Relaxed crystal structures

Pd6Si (Cmcm), relaxed in r2SCAN:
{"group": "Cmcm", "cell": {"a": 7.686, "b": 6.396, "c": 8.407}, "sites": [["Pd", "8e", 0.1813, 0, 0], ["Pd", "8f", 0, 0.3422, 0.0953], ["Pd", "8g", 0.175, 0.7065, 0.25], ["Si", "4c", 0, 0.0201, 0.25]]}

Ca3Pd2Ga2 (Pbcm), relaxed in PBEsol:
{"group": "Pbcm", "cell": {"a": 5.734, "b": 7.843, "c": 13.708}, "sites": [["Ca", "4d", 0.1354, 0.2445, 0.25], ["Ca", "8e", 0.3588, 0.606, 0.599], ["Pd", "8e", 0.132, 0.5327, 0.0916], ["Ga", "4c", 0.1297, 0.25, 0], ["Ga", "4d", 0.3519, 0.5947, 0.25]]}

SmPdZn (P-62m), relaxed in r2SCAN:
{"group": "P-62m", "cell": {"a": 7.334, "c": 3.904}, "sites": [["Sm", "3f", 0.4078, 0, 0], ["Pd", "1a", 0, 0, 0], ["Pd", "2d", "1/3", "2/3", 0.5], ["Zn", "3g", 0.7561, 0, 0.5]]}

SmPd2Ge (Pnma), relaxed in r2SCAN:
{"group": "Pnma", "cell": {"a": 7.531, "b": 7.036, "c": 5.66}, "sites": [["Sm", "4c", 0.0318, 0.25, 0.1486], ["Pd", "8d", 0.1788, 0.0519, 0.5885], ["Ge", "4c", 0.3784, 0.25, 0.8508]]}

TmPd2Si (Pnma), relaxed in r2SCAN:
{"group": "Pnma", "cell": {"a": 7.203, "b": 6.929, "c": 5.457}, "sites": [["Tm", "4c", 0.0272, 0.25, 0.1425], ["Pd", "8d", 0.1791, 0.0514, 0.5929], ["Si", "4c", 0.3781, 0.25, 0.8588]]}

Y3Pd2Si3 (Cmcm), relaxed in r2SCAN:
{"group": "Cmcm", "cell": {"a": 4.255, "b": 10.408, "c": 14.189}, "sites": [["Y", "4c", 0, 0.1317, 0.25], ["Y", "8f", 0, 0.4087, 0.1096], ["Pd", "8f", 0, 0.2995, 0.5965], ["Si", "4c", 0, 0.8358, 0.25], ["Si", "8f", 0, 0.1052, 0.0392]]}
